Relaxed crystal structures

C3S8 (P-1), relaxed in r2SCAN+rVV10:
{"group": "P-1", "cell": {"a": 4.321, "b": 9.102, "c": 11.715, "alpha": 101.72, "beta": 96.02, "gamma": 92.89}, "sites": [["C", "2i", 0.1416, 0.4694, 0.3116], ["C", "2i", 0.1775, 0.2923, 0.6795], ["C", "2i", 0.2125, 0.3624, 0.7952], ["S", "2i", 0.0265, 0.528, 0.8289], ["S", "2i", 0.0526, 0.6219, 0.4148], ["S", "2i", 0.108, 0.9545, 0.663], ["S", "2i", 0.1829, 0.1204, 0.9366], ["S", "2i", 0.3366, 0.9405, 0.8245], ["S", "2i", 0.3532, 0.13, 0.6163], ["S", "2i", 0.3628, 0.338, 0.3442], ["S", "2i", 0.4363, 0.3062, 0.9108]]}

HgC2NH8Br3 (P21/m), relaxed in r2SCAN+rVV10:
{"group": "P2_1/m", "cell": {"a": 6.727, "b": 6.365, "c": 10.047, "beta": 96.15}, "sites": [["N", "2e", 0.0887, 0.25, 0.2091], ["H", "2e", 0.2215, 0.25, 0.1672], ["H", "2e", 0.9657, 0.25, 0.5305], ["H", "4f", 0.0114, 0.1178, 0.1743], ["H", "4f", 0.1573, 0.6108, 0.6065], ["H", "4f", 0.2169, 0.1112, 0.3858], ["Hg", "2e", 0.4357, 0.25, 0.8633], ["C", "2e", 0.1267, 0.25, 0.3585], ["C", "2e", 0.9328, 0.25, 0.4217], ["Br", "2e", 0.0341, 0.25, 0.8686], ["Br", "2e", 0.5164, 0.25, 0.6276], ["Br", "2e", 0.5647, 0.25, 0.1145]]}

Tl3(CO3)F (P21), relaxed in r2SCAN+rVV10:
{"group": "P2_1", "cell": {"a": 7.378, "b": 5.891, "c": 7.33, "beta": 119.65}, "sites": [["Tl", "2a", 0.0972, 0, 0.2486], ["Tl", "2a", 0.2462, 0.0168, 0.8453], ["Tl", "2a", 0.3406, 0.4847, 0.6036], ["C", "2a", 0.3323, 0.4916, 0.1668], ["O", "2a", 0.1727, 0.4549, 0.1908], ["O", "2a", 0.3061, 0.5799, 0.9941], ["O", "2a", 0.4832, 0.9397, 0.6849], ["F", "2a", 0.0292, 0.7472, 0.5381]]}
